Relaxed point defects in CeThO4 (R-3m)

Each is one defect in a periodic cell, named by the atoms that it adds and removes. Nearby atoms may have rearranged, and its site needn't be the most stable one. Unless it was free, the lattice is the bulk crystal's, which may come from another functional.

O in place of one Ce atom (Ce10O45Th11, charge +3, atomic moments summing to 0.8 μB), loosely relaxed in r2SCAN:
66
Lattice="-7.8176 -2.2567 6.3674 -1.9544 -7.8986 -6.3674 7.8176 -6.7702 0" pbc="T T T"
O 0.103 -9.077 -5.597
O 0.005 -11.273 -4.017
O 3.951 -11.298 -4.021
O 1.95 -7.914 -4.012
O -1.941 -7.91 -3.802
Th 1.977 -12.406 -3.18
Th 3.918 -9.044 -3.166
Th -1.953 -5.705 -3.162
Th -3.863 -9.012 -3.11
Th -0.026 -9.013 -3.128
O 0.039 -13.56 -2.388
O -1.959 -10.219 -2.322
O 1.978 -10.153 -2.337
O 5.927 -10.172 -2.286
O -5.878 -10.122 -2.308
O -3.955 -6.771 -2.318
O 0.032 -6.745 -2.319
O 1.932 -12.392 -0.756
O -3.881 -9.039 -0.758
O 1.981 -5.634 -0.761
O -1.932 -12.453 -0.736
O -5.874 -12.437 -0.734
O -7.759 -8.991 -0.737
O -0.021 -9.019 -0.745
O 3.949 -9.033 -0.694
O -1.999 -5.704 -0.746
O -0.097 -1.965 -0.613
Ce 3.849 -6.72 -0.054
Ce -3.944 -13.542 -0.033
Ce 0.042 -13.465 -0.022
Ce -5.766 -10.168 0.031
Ce -1.956 -10.156 0.022
Ce 1.946 -10.137 -0.008
Ce -3.938 -6.804 0.024
Ce -0.023 -6.8 0.015
Ce -2.085 -3.593 0.011
Ce 2.009 -3.485 0.034
O -0.521 -0.847 0.022
O 6.095 -7.89 0.619
O -1.944 -14.636 0.727
O -5.859 -7.914 0.723
O 1.936 -7.879 0.742
O -0.023 -4.458 0.692
O -3.905 -11.288 0.768
O 0 -11.257 0.779
O -1.983 -7.903 0.801
O -3.939 -4.558 0.786
O 3.867 -4.51 0.784
O -7.845 -6.767 2.312
O 3.995 -6.828 2.27
O -0.005 -6.747 2.342
O -2.001 -3.335 2.315
O -1.96 -10.165 2.377
O 1.938 -10.134 2.357
O -3.973 -6.744 2.408
Th -0.025 -11.289 3.104
Th 1.982 -7.873 3.118
Th -5.895 -7.901 3.177
Th -2.005 -7.861 3.196
Th -3.945 -4.485 3.21
Th -0.002 -4.507 3.171
O -0.01 -8.986 3.917
O -3.958 -9.055 3.996
O -1.969 -5.569 3.977
O -5.983 -5.603 4.089
O -2.133 -7.791 5.544

O in place of one Th atom (Ce11O45Th10, charge +2), loosely relaxed in r2SCAN:
66
Lattice="-7.8176 -2.2567 6.3674 -1.9544 -7.8986 -6.3674 7.8176 -6.7702 0" pbc="T T T"
O -0.012 -9.021 -5.601
O -0.011 -11.303 -4.029
O 3.875 -11.283 -3.971
O -1.964 -7.882 -3.983
O 1.943 -7.937 -4.038
Th 1.92 -12.429 -3.203
Th -3.916 -9.02 -3.197
Th -0.032 -9.016 -3.204
Th -1.952 -5.642 -3.171
Th 3.829 -9.057 -3.137
O -1.967 -10.214 -2.42
O 5.876 -10.128 -2.408
O -3.963 -6.758 -2.364
O 0.045 -6.756 -2.382
O 0.004 -13.565 -2.348
O -5.824 -10.148 -2.321
O 1.898 -10.132 -2.322
O 3.789 -6.85 -2.317
O -1.94 -12.449 -0.816
O 3.931 -9.07 -0.779
O -7.816 -9.035 -0.765
O 1.96 -5.605 -0.755
O 0.005 -2.253 -0.772
O -5.84 -12.394 -0.723
O 1.902 -12.387 -0.734
O -3.749 -8.965 -0.711
O -0.175 -8.961 -0.717
O -1.959 -5.79 -0.706
Ce -1.963 -10.313 -0.158
Ce 3.927 -6.771 -0.051
Ce -3.913 -13.574 -0.022
Ce -0.013 -13.572 0.01
Ce -5.863 -10.16 0.001
Ce 1.941 -10.148 0.027
Ce -4.018 -6.698 -0.018
Ce 0.113 -6.694 -0.039
Ce -1.959 -3.375 0.004
Ce 1.948 -3.351 0.017
O 1.99 -7.951 0.673
O -5.886 -7.946 0.706
O -3.915 -4.474 0.706
O -0.02 -4.47 0.702
O -1.954 -14.656 0.796
O -3.811 -11.282 0.806
O -0.094 -11.266 0.819
O 5.879 -7.9 0.766
O 3.928 -4.518 0.76
O -1.943 -8.076 1.376
O -4.069 -6.666 2.213
O 0.201 -6.703 2.187
O 1.994 -10.189 2.346
O 3.896 -6.786 2.333
O -1.971 -3.401 2.324
O -1.959 -9.989 2.42
O -7.777 -6.775 2.368
O -1.927 -8.62 2.56
Th -0.022 -4.603 3.128
Th 0.079 -11.306 3.231
Th -5.794 -7.901 3.153
Th 1.939 -7.91 3.168
Th -3.861 -4.561 3.176
O 0.125 -9.092 4.032
O -5.848 -5.627 4.041
O -1.956 -5.574 4.079
O -1.947 -7.915 5.731
Ce 0.005 -9.023 6.325

O in place of one Th atom (Ce11O45Th10, charge -2), loosely relaxed in r2SCAN:
66
Lattice="-7.8176 -2.2567 6.3674 -1.9544 -7.8986 -6.3674 7.8176 -6.7702 0" pbc="T T T"
O -0.041 -9.017 -5.589
O -0.028 -11.288 -3.986
O 3.891 -11.294 -3.983
O -1.982 -7.885 -3.975
O 1.935 -7.924 -4.049
Th 1.938 -12.422 -3.195
Th -3.931 -9.027 -3.191
Th -0.031 -9.022 -3.19
Th 3.86 -9.004 -3.152
Th -1.958 -5.64 -3.175
O -5.863 -10.163 -2.353
O -1.982 -10.19 -2.391
O 1.94 -10.141 -2.368
O 5.863 -10.112 -2.428
O -3.946 -6.763 -2.355
O 0.025 -6.772 -2.369
O 0.015 -13.552 -2.327
O 3.717 -6.89 -2.247
O -1.898 -12.418 -0.769
O 3.929 -9.099 -0.777
O -3.865 -9.024 -0.772
O -0.05 -9.046 -0.787
O -5.913 -12.385 -0.722
O 1.944 -12.401 -0.737
O -7.794 -9 -0.746
O -1.956 -5.741 -0.738
O 1.915 -5.606 -0.727
O -0.035 -2.303 -0.748
Ce -1.96 -10.257 -0.108
Ce -3.926 -13.592 -0.026
Ce -0.006 -13.562 0.028
Ce -5.878 -10.17 -0.014
Ce 1.956 -10.151 0.011
Ce 3.95 -6.763 -0.041
Ce 0.079 -6.746 0.022
Ce -1.963 -3.388 0.011
Ce 1.93 -3.369 0.022
Ce -3.981 -6.742 0.055
O 1.988 -7.958 0.706
O -5.877 -7.942 0.742
O -3.899 -4.498 0.736
O -1.902 -14.632 0.805
O -3.861 -11.303 0.772
O -0.038 -11.272 0.807
O 5.85 -7.962 0.778
O -0.038 -4.486 0.75
O 3.85 -4.482 0.785
O -1.955 -8.044 0.917
O -1.492 -8.59 2.193
O -4.09 -6.675 2.248
O 0.213 -6.667 2.222
O 1.981 -10.182 2.331
O -2.016 -9.973 2.309
O -1.974 -3.397 2.343
O -7.784 -6.767 2.395
O 3.894 -6.774 2.358
Th 0.046 -11.262 3.225
Th -5.807 -7.892 3.195
Th 1.909 -7.915 3.186
Th -3.87 -4.576 3.198
Th -0.048 -4.593 3.171
O -5.872 -5.622 4.05
O 0.186 -9.15 4.129
O -1.963 -5.484 4.13
O -1.954 -7.906 5.872
Ce -0.037 -9.011 6.33

O in place of one Th atom (Ce11O45Th10, charge -4), loosely relaxed in r2SCAN:
66
Lattice="-7.8176 -2.2567 6.3674 -1.9544 -7.8986 -6.3674 7.8176 -6.7702 0" pbc="T T T"
O 1.901 -12.329 -5.557
O -0.028 -8.975 -5.571
O 3.903 -11.253 -3.971
O -0.021 -11.244 -3.959
O 1.923 -7.868 -3.989
O -1.971 -7.832 -4.005
Th 1.951 -12.39 -3.171
Th -3.936 -8.981 -3.19
Th -0.017 -8.973 -3.188
Th -1.936 -5.577 -3.166
Th 3.872 -8.97 -3.149
O -5.874 -10.122 -2.367
O -1.978 -10.097 -2.385
O 1.959 -10.125 -2.381
O -3.888 -6.736 -2.379
O -0.004 -6.735 -2.353
O 0.019 -13.505 -2.321
O 5.875 -10.133 -2.22
O 3.771 -6.83 -2.248
O 2.026 -12.407 -0.788
O -1.876 -12.317 -0.762
O -3.935 -9.008 -0.802
O 0.02 -9.036 -0.808
O 3.915 -9.03 -0.76
O -7.821 -8.946 -0.751
O -1.948 -5.6 -0.753
O 1.924 -5.573 -0.717
O 0.01 -2.239 -0.728
Ce -1.949 -10.067 -0.065
Ce -3.922 -13.498 -0.011
Ce 0.033 -13.472 0.03
Ce -5.904 -10.127 -0.013
Ce 2.002 -10.134 0.02
Ce 3.924 -6.715 -0.04
Ce -1.948 -3.357 0.029
Ce 1.926 -3.348 0.033
Ce -3.867 -6.768 0.061
Ce -0.023 -6.758 0.058
O -1.943 -7.9 0.529
O -4.108 -11.226 0.7
O 0.22 -11.23 0.737
O -1.894 -14.555 0.799
O -5.883 -7.899 0.77
O 1.972 -7.913 0.751
O 5.851 -7.902 0.787
O -3.872 -4.462 0.777
O -0.03 -4.449 0.792
O -1.954 -11.475 1.851
O -1.933 -10.072 2.346
O -4.049 -6.662 2.281
O 0.151 -6.657 2.276
O 1.999 -10.136 2.39
O -7.773 -6.728 2.41
O 3.894 -6.727 2.365
O -1.956 -3.349 2.389
Th 0.055 -11.224 3.238
Th -5.795 -7.874 3.208
Th 1.891 -7.879 3.192
Th -3.882 -4.541 3.208
Th -0.024 -4.543 3.208
O -5.88 -5.621 4.045
O 0.137 -9.081 4.11
O -1.948 -5.426 4.157
O -4.018 -4.496 5.602
O -1.959 -7.833 5.899
Ce -0.041 -8.944 6.32

O in place of one Th atom (Ce11O45Th10, charge +1, atomic moments summing to 0.8 μB), loosely relaxed in r2SCAN:
66
Lattice="-7.8176 -2.2567 6.3674 -1.9544 -7.8986 -6.3674 7.8176 -6.7702 0" pbc="T T T"
O -0.019 -9.028 -5.584
O 0.014 -11.315 -4.027
O 3.888 -11.266 -3.971
O -1.956 -7.897 -3.97
O 1.956 -7.927 -4.032
Th 1.948 -12.431 -3.203
Th -3.92 -9.024 -3.195
Th -0.019 -9.019 -3.185
Th -1.965 -5.652 -3.168
Th 3.842 -9.045 -3.132
O -1.965 -10.221 -2.422
O 5.88 -10.112 -2.407
O -3.953 -6.762 -2.368
O 0.032 -6.762 -2.368
O 0.012 -13.569 -2.331
O -5.826 -10.154 -2.332
O 1.913 -10.141 -2.325
O 3.79 -6.858 -2.277
O -1.908 -12.443 -0.787
O -7.815 -9.059 -0.76
O 3.932 -9.075 -0.767
O 0.017 -2.27 -0.751
O -5.876 -12.38 -0.707
O 1.91 -12.396 -0.728
O -3.784 -8.983 -0.739
O -0.138 -8.997 -0.742
O -1.963 -5.769 -0.707
O 1.953 -5.634 -0.73
Ce -1.952 -10.288 -0.16
Ce -0.021 -13.578 0.01
Ce -3.915 -13.508 -0.032
Ce -5.854 -10.156 -0.005
Ce 1.936 -10.161 0.028
Ce 3.892 -6.814 -0.033
Ce -4.019 -6.704 0.008
Ce 0.1 -6.71 -0.009
Ce -1.958 -3.385 0.011
Ce 1.976 -3.384 0.02
O -5.893 -7.954 0.714
O 1.99 -7.974 0.693
O -3.914 -4.477 0.724
O -0.02 -4.487 0.722
O 3.962 -4.544 0.747
O -1.983 -14.685 0.785
O -3.815 -11.278 0.791
O -0.078 -11.275 0.824
O 5.873 -7.878 0.757
O -1.964 -8.042 1.182
O -4.099 -6.659 2.218
O 0.2 -6.704 2.208
O 3.887 -6.79 2.343
O -1.967 -3.387 2.307
O 1.969 -10.184 2.364
O -1.952 -9.904 2.385
O -1.934 -8.505 2.434
O -7.8 -6.79 2.363
Th -0.034 -4.608 3.144
Th 0.071 -11.312 3.228
Th -5.81 -7.905 3.171
Th 1.94 -7.901 3.173
Th -3.864 -4.56 3.194
O 0.111 -9.109 4.091
O -5.855 -5.646 4.051
O -1.963 -5.491 4.116
O -1.93 -7.9 5.584
Ce -7.775 -2.288 6.365

O in place of one Th atom (Ce11O45Th10, charge -1, atomic moments summing to 0.9 μB), loosely relaxed in r2SCAN:
66
Lattice="-7.8176 -2.2567 6.3674 -1.9544 -7.8986 -6.3674 7.8176 -6.7702 0" pbc="T T T"
O -0.033 -9.02 -5.595
O 1.941 -7.938 -4.058
O -0.014 -11.291 -4.001
O 3.883 -11.3 -3.976
O -1.982 -7.883 -3.974
Th 1.932 -12.428 -3.205
Th -3.926 -9.026 -3.2
Th -0.034 -9.017 -3.204
Th -1.952 -5.643 -3.179
Th 3.839 -9.035 -3.137
O -1.978 -10.211 -2.417
O 5.871 -10.109 -2.44
O -3.956 -6.76 -2.354
O 0.033 -6.772 -2.381
O 0.015 -13.565 -2.346
O -5.834 -10.154 -2.338
O 1.909 -10.133 -2.344
O 3.744 -6.897 -2.278
O -1.9 -12.444 -0.8
O 3.934 -9.105 -0.78
O -7.8 -9.013 -0.757
O -0.136 -8.999 -0.752
O -0.014 -2.305 -0.758
O -5.877 -12.373 -0.715
O 1.913 -12.385 -0.735
O -3.794 -8.997 -0.743
O -1.952 -5.77 -0.724
O 1.943 -5.609 -0.749
Ce -1.962 -10.307 -0.155
Ce 3.967 -6.768 -0.056
Ce -3.919 -13.604 -0.036
Ce -0.012 -13.578 0.022
Ce -5.874 -10.164 -0.007
Ce 1.951 -10.143 0.017
Ce -4.015 -6.704 0.015
Ce 0.121 -6.712 -0.006
Ce -1.956 -3.386 0.008
Ce 1.958 -3.365 0.024
O 1.994 -7.967 0.684
O -5.878 -7.943 0.718
O -3.906 -4.493 0.717
O -0.016 -4.493 0.732
O -1.906 -14.637 0.804
O -3.8 -11.281 0.802
O -0.091 -11.261 0.828
O 5.863 -7.964 0.771
O 3.871 -4.489 0.771
O -1.956 -8.048 1.152
O -4.084 -6.675 2.22
O 0.201 -6.711 2.201
O 1.991 -10.188 2.326
O 3.908 -6.776 2.343
O -1.965 -3.406 2.329
O -1.955 -9.866 2.398
O -1.919 -8.475 2.416
O -7.773 -6.775 2.385
Th -0.04 -4.621 3.144
Th 0.081 -11.285 3.243
Th -5.798 -7.912 3.173
Th 1.925 -7.917 3.178
Th -3.852 -4.574 3.189
O -5.841 -5.631 4.046
O 0.179 -9.145 4.084
O -1.961 -5.508 4.108
O -1.94 -7.913 5.842
Ce -0.029 -9.016 6.308

O in place of one Th atom (Ce11O45Th10, charge -3, atomic moments summing to 0.9 μB), loosely relaxed in r2SCAN:
66
Lattice="-7.8176 -2.2567 6.3674 -1.9544 -7.8986 -6.3674 7.8176 -6.7702 0" pbc="T T T"
O 1.909 -12.343 -5.567
O -0.02 -8.963 -5.586
O 1.944 -14.625 -3.999
O 3.9 -11.265 -3.958
O -0.009 -11.245 -3.969
O 1.945 -7.878 -4.006
O -1.975 -7.825 -4.012
Th 1.956 -12.388 -3.167
Th -3.937 -8.985 -3.199
Th -0.012 -8.97 -3.206
Th -1.941 -5.575 -3.164
Th 3.842 -8.995 -3.081
O -5.878 -10.117 -2.352
O -1.968 -10.08 -2.402
O 1.945 -10.127 -2.359
O -3.895 -6.746 -2.354
O 0.001 -6.736 -2.364
O 0.022 -13.512 -2.322
O 5.878 -10.093 -2.261
O 3.764 -6.844 -2.236
O 1.993 -12.394 -0.76
O -1.866 -12.316 -0.779
O -7.818 -8.958 -0.751
O -3.94 -9.033 -0.788
O 0.026 -9.023 -0.816
O -1.942 -5.568 -0.767
O -5.912 -12.359 -0.722
O 3.904 -9.047 -0.734
O 1.93 -5.577 -0.718
O 0.018 -2.245 -0.722
Ce -1.918 -10.006 -0.129
Ce -3.906 -13.557 -0.021
Ce 0.017 -13.463 0.029
Ce -5.925 -10.09 -0.022
Ce 1.989 -10.139 0.044
Ce 3.922 -6.72 -0.02
Ce -1.943 -3.363 0.031
Ce 1.944 -3.352 0.045
Ce -3.87 -6.75 0.065
Ce -0.012 -6.737 0.052
O -1.943 -7.874 0.509
O -1.892 -14.556 0.791
O -4.018 -11.261 0.751
O 0.16 -11.203 0.786
O -5.888 -7.906 0.766
O 1.969 -7.92 0.756
O 5.848 -7.913 0.783
O -3.872 -4.473 0.785
O -0.018 -4.449 0.79
O -2.066 -11.426 1.719
O -1.986 -10.107 2.318
O -4.048 -6.668 2.285
O 0.146 -6.658 2.272
O 2.002 -10.145 2.399
O -7.776 -6.712 2.414
O -1.956 -3.355 2.39
Th -5.798 -7.868 3.207
Th 1.891 -7.876 3.183
Th -3.862 -4.539 3.214
Th -0.024 -4.541 3.205
Th 0.069 -11.24 3.257
O 0.121 -9.096 4.095
O -5.852 -5.608 4.067
O -1.942 -5.457 4.156
O -1.952 -7.857 5.883
Ce -0.044 -8.962 6.33

Ce in place of one O atom (Ce12O43Th11, charge +6), loosely relaxed in r2SCAN:
66
Lattice="-7.8176 -2.2567 6.3674 -1.9544 -7.8986 -6.3674 7.8176 -6.7702 0" pbc="T T T"
O 0.058 -9.01 -5.645
O 0.03 -11.285 -4.039
O 3.885 -11.27 -4.001
O -1.943 -7.917 -3.965
O 1.977 -7.897 -4.049
Th -4.04 -9.096 -3.421
Th 0.145 -9.115 -3.406
Th -1.964 -5.49 -3.418
Th -1.961 -12.403 -3.173
Th 1.948 -12.43 -3.199
Th 3.893 -9.02 -3.119
O -0.012 -13.551 -2.392
O 5.869 -10.228 -2.307
O -5.776 -10.114 -2.311
O -1.955 -10.127 -2.295
O 1.89 -10.094 -2.292
O -3.875 -6.804 -2.295
O -0.028 -6.802 -2.289
Ce -1.953 -7.91 -1.476
O -1.972 -12.528 -0.781
O -5.875 -12.389 -0.784
O 1.856 -12.348 -0.788
O -7.804 -9.056 -0.773
O 3.925 -9.031 -0.753
O 2.047 -5.579 -0.792
O 0.016 -2.239 -0.766
O -1.962 -6.066 -0.358
O -3.532 -8.814 -0.344
O -0.376 -8.803 -0.326
Ce -0.023 -13.608 -0.055
Ce 2 -3.342 -0.052
Ce -4.003 -13.588 -0.03
Ce -5.84 -10.154 -0.002
Ce 3.957 -6.759 -0.036
Ce -1.942 -3.369 -0.018
Ce 1.937 -10.085 0.057
Ce -4.267 -6.547 0.134
Ce -1.959 -10.579 0.176
Ce 0.343 -6.544 0.151
O -1.978 -14.699 0.724
O -5.93 -7.895 0.745
O 5.877 -7.935 0.709
O -3.941 -11.357 0.766
O 0.007 -11.339 0.783
O 2.019 -7.865 0.757
O 3.929 -4.508 0.752
O -3.997 -4.439 0.76
O 0.051 -4.447 0.756
O -7.832 -6.776 2.329
O -3.888 -6.793 2.33
O -0.043 -6.778 2.345
O 3.919 -6.769 2.326
O -1.965 -3.399 2.299
O -1.962 -10.151 2.384
O 1.954 -10.118 2.375
Th 0.038 -11.277 3.217
Th -5.876 -7.906 3.18
Th 1.952 -7.899 3.216
Th -3.911 -4.517 3.205
Th -1.962 -7.899 3.275
O -3.917 -9.027 4.01
O -0.005 -9.012 4.03
O -5.853 -5.65 3.977
O -1.976 -5.647 4.004
O -1.957 -7.922 5.567
Ce 0.025 -9.038 6.323

Th in place of one O atom (Ce11O43Th12, charge +6), loosely relaxed in r2SCAN:
66
Lattice="-7.8176 -2.2567 6.3674 -1.9544 -7.8986 -6.3674 7.8176 -6.7702 0" pbc="T T T"
O 0.067 -9.008 -5.666
O 1.99 -7.891 -4.062
O 0.038 -11.285 -4.05
O 3.885 -11.273 -4.002
O -1.947 -7.921 -3.977
Th -4.058 -9.116 -3.46
Th 0.164 -9.118 -3.443
Th -1.965 -5.472 -3.445
Th -1.959 -12.403 -3.169
Th 1.951 -12.427 -3.199
Th 3.894 -9.021 -3.107
O -0.006 -13.548 -2.394
O 5.867 -10.23 -2.308
O -5.777 -10.115 -2.325
O -1.95 -10.144 -2.293
O 1.885 -10.088 -2.303
O -3.892 -6.802 -2.292
O -0.012 -6.805 -2.284
Th -1.956 -7.916 -1.462
O -1.973 -12.535 -0.781
O -5.863 -12.387 -0.791
O 1.844 -12.338 -0.788
O -7.795 -9.054 -0.777
O 3.916 -9.035 -0.755
O 2.056 -5.572 -0.794
O 0.019 -2.245 -0.769
O -3.597 -8.857 -0.296
O -1.964 -5.992 -0.318
O -0.337 -8.822 -0.242
Ce -0.027 -13.615 -0.058
Ce 3.96 -6.761 -0.051
Ce 2.005 -3.338 -0.061
Ce -4.006 -13.593 -0.038
Ce -5.804 -10.136 -0.013
Ce -1.949 -3.399 -0.022
Ce 1.909 -10.065 0.055
Ce -4.29 -6.524 0.146
Ce -1.961 -10.603 0.199
Ce 0.366 -6.527 0.168
O -1.98 -14.705 0.713
O 5.874 -7.939 0.689
O 3.933 -4.508 0.745
O -3.934 -11.381 0.779
O -0.002 -11.363 0.794
O -5.941 -7.876 0.751
O 2.035 -7.848 0.765
O -4.025 -4.431 0.768
O 0.07 -4.439 0.763
O -7.834 -6.778 2.337
O -3.89 -6.788 2.328
O -0.035 -6.775 2.349
O 3.922 -6.765 2.316
O -1.967 -3.412 2.288
O -1.962 -10.158 2.393
O 1.941 -10.111 2.372
Th 0.038 -11.276 3.223
Th -5.877 -7.904 3.186
Th 1.951 -7.898 3.22
Th -3.914 -4.515 3.203
Th -1.958 -7.899 3.261
O -3.914 -9.024 4.003
O -0.005 -9.011 4.029
O -1.977 -5.651 3.998
O -5.85 -5.646 3.974
O -1.958 -7.924 5.555
Ce 0.028 -9.045 6.312

Th in place of one O atom (Ce11O43Th12, charge +7, atomic moments summing to 0.9 μB), loosely relaxed in r2SCAN:
66
Lattice="-7.8176 -2.2567 6.3674 -1.9544 -7.8986 -6.3674 7.8176 -6.7702 0" pbc="T T T"
O 0.067 -9.005 -5.666
O 1.989 -7.89 -4.063
O 0.04 -11.283 -4.048
O 3.883 -11.272 -4.011
O -1.948 -7.916 -3.975
Th -4.055 -9.119 -3.46
Th -1.965 -5.472 -3.455
Th 0.158 -9.115 -3.444
Th -1.96 -12.397 -3.172
Th 1.938 -12.43 -3.199
Th 3.898 -9.015 -3.095
O -0.008 -13.55 -2.399
O 5.867 -10.236 -2.309
O -5.779 -10.117 -2.325
O -1.948 -10.138 -2.283
O 1.888 -10.09 -2.306
O -3.883 -6.801 -2.288
O -0.021 -6.797 -2.276
Th -1.954 -7.907 -1.46
O -1.972 -12.536 -0.785
O -5.852 -12.391 -0.782
O 1.841 -12.338 -0.791
O -7.794 -9.057 -0.781
O 2.058 -5.572 -0.792
O 0.019 -2.245 -0.763
O 3.915 -9.036 -0.75
O -3.593 -8.858 -0.285
O -1.967 -5.996 -0.294
O -0.343 -8.827 -0.233
Ce -4 -13.611 -0.06
Ce -0.029 -13.637 -0.086
Ce 3.964 -6.766 -0.052
Ce 2.001 -3.33 -0.061
Ce -5.825 -10.13 -0.018
Ce 1.932 -10.063 0.049
Ce -1.944 -3.404 -0.021
Ce -1.963 -10.606 0.191
Ce -4.292 -6.518 0.158
Ce 0.361 -6.516 0.171
O -1.978 -14.707 0.702
O -5.94 -7.879 0.749
O 5.873 -7.938 0.689
O 3.931 -4.507 0.746
O -3.928 -11.377 0.787
O -0.006 -11.363 0.797
O 2.027 -7.857 0.764
O -4.024 -4.431 0.772
O 0.071 -4.434 0.763
O -7.834 -6.77 2.319
O -3.894 -6.786 2.334
O -0.034 -6.771 2.346
O 3.922 -6.767 2.313
O -1.964 -3.411 2.29
O -1.959 -10.164 2.388
O 1.937 -10.115 2.369
Th 0.035 -11.268 3.246
Th -5.866 -7.903 3.185
Th 1.949 -7.901 3.219
Th -3.91 -4.51 3.204
Th -1.956 -7.9 3.255
O -3.914 -9.022 4.005
O -0.009 -9.009 4.027
O -1.975 -5.654 3.997
O -5.85 -5.645 3.98
O -1.962 -7.924 5.553
Ce 0.026 -9.049 6.31

One O vacancy (Ce25O99Th25, charge +2), relaxed in r2SCAN:
149
Lattice="-9.772 -5.6419 6.3674 0 11.2837 6.3674 -9.772 5.6419 -6.3674" pbc="T T T"
O -9.773 5.64 -3.979
Th -11.715 4.519 -3.182
Th -7.831 4.519 -3.182
Th -9.773 7.884 -3.182
O -9.773 3.338 -2.381
O -11.767 6.792 -2.38
O -7.78 6.791 -2.38
O -13.627 3.415 -2.305
O -5.919 3.415 -2.305
O -9.773 10.092 -2.307
O -17.587 1.129 -0.751
O -13.681 1.122 -0.768
O -9.773 1.084 -0.789
O -5.866 1.122 -0.767
O -1.959 1.129 -0.751
O -15.64 4.515 -0.767
O -3.907 4.515 -0.767
O -13.719 7.918 -0.79
O -5.827 7.918 -0.79
O -11.731 11.283 -0.767
O -7.815 11.283 -0.767
O -9.773 14.663 -0.752
O -11.542 4.619 -0.644
O -8.004 4.619 -0.644
O -9.773 7.689 -0.645
Ce -9.773 3.209 -0.062
Ce -11.879 6.856 -0.062
Ce -7.667 6.856 -0.062
Ce -13.685 3.382 0.005
Ce -5.862 3.382 0.004
Ce -9.773 10.155 0.003
O -11.72 2.22 0.741
O -7.827 2.219 0.741
O -13.709 5.665 0.741
O -5.837 5.665 0.742
O -11.764 9.036 0.742
O -7.782 9.036 0.742
O -15.612 2.269 0.759
O -3.935 2.269 0.759
O -9.773 12.383 0.759
O -13.653 3.401 2.333
O -5.894 3.401 2.333
O -9.773 3.535 2.254
O -11.597 6.693 2.254
O -7.951 6.693 2.253
O -9.773 10.119 2.332
O -15.636 -0.005 2.357
O -11.73 -0.003 2.359
O -7.817 -0.003 2.359
O -3.911 -0.005 2.356
O -17.593 3.386 2.356
O -1.953 3.386 2.357
O -15.639 6.768 2.359
O -3.908 6.768 2.359
O -13.682 10.157 2.36
O -5.864 10.157 2.36
O -11.731 13.54 2.356
O -7.815 13.54 2.356
Th -13.681 -1.122 3.191
Th -9.773 -1.122 3.187
Th -5.865 -1.122 3.191
Th -15.616 2.267 3.151
Th -11.723 2.262 3.169
Th -7.824 2.262 3.169
Th -3.93 2.267 3.151
Th -17.584 5.637 3.191
Th -13.674 5.641 3.17
Th -5.873 5.641 3.17
Th -1.963 5.637 3.191
Th -15.63 9.022 3.187
Th -11.724 9.018 3.17
Th -7.822 9.019 3.17
Th -3.917 9.022 3.187
Th -13.675 12.406 3.191
Th -9.773 12.387 3.151
Th -5.871 12.406 3.191
Th -9.773 5.64 3.356
O -11.726 -2.254 4.016
O -7.82 -2.254 4.016
O -13.661 1.143 3.989
O -5.886 1.144 3.989
O -9.773 1.176 3.965
O -15.611 4.522 3.989
O -11.728 4.512 4.044
O -7.819 4.512 4.044
O -3.935 4.522 3.989
O -17.587 7.896 4.016
O -13.639 7.873 3.965
O -9.773 7.898 4.044
O -5.907 7.873 3.965
O -1.96 7.896 4.016
O -15.634 11.279 4.016
O -11.723 11.256 3.989
O -7.823 11.256 3.989
O -3.913 11.279 4.016
O -9.773 -1.111 5.599
O -11.719 2.249 5.6
O -7.828 2.249 5.6
O -9.773 5.64 5.649
O -13.683 5.651 5.6
O -5.864 5.651 5.6
O -15.62 9.016 5.599
O -11.737 9.021 5.6
O -7.809 9.021 5.6
O -3.927 9.016 5.599
Ce -11.723 -2.255 6.367
Ce -7.824 -2.255 6.367
Ce -13.638 1.127 6.364
Ce -9.773 1.133 6.376
Ce -5.909 1.127 6.364
Ce -15.614 4.55 6.364
Ce -11.744 4.503 6.406
Ce -7.803 4.503 6.406
Ce -3.932 4.55 6.364
Ce -17.586 7.899 6.367
Ce -13.677 7.894 6.376
Ce -9.773 7.916 6.406
Ce -5.869 7.894 6.376
Ce -1.96 7.899 6.367
Ce -11.749 11.244 6.364
Ce -7.797 11.244 6.364
Ce -15.636 11.276 6.367
Ce -3.91 11.276 6.367
Ce -0.001 11.282 6.366
O -9.773 -3.388 7.147
O -11.723 0.004 7.135
O -7.824 0.004 7.135
O -13.668 3.392 7.137
O -5.879 3.392 7.137
O -15.629 6.77 7.135
O -3.917 6.769 7.135
O -13.679 10.147 7.136
O -9.773 10.137 7.137
O -5.867 10.147 7.135
O -17.592 10.155 7.147
O -1.954 10.155 7.147
O -9.773 3.371 7.152
O -11.739 6.775 7.152
O -7.807 6.776 7.153
O -9.773 1.104 8.75
O -11.731 4.51 8.74
O -7.816 4.51 8.74
O -9.773 7.9 8.74
O -13.702 7.909 8.75
O -5.844 7.909 8.75
Th -9.773 3.378 9.566
Th -11.733 6.772 9.566
Th -7.814 6.772 9.566
O -9.773 5.64 10.39
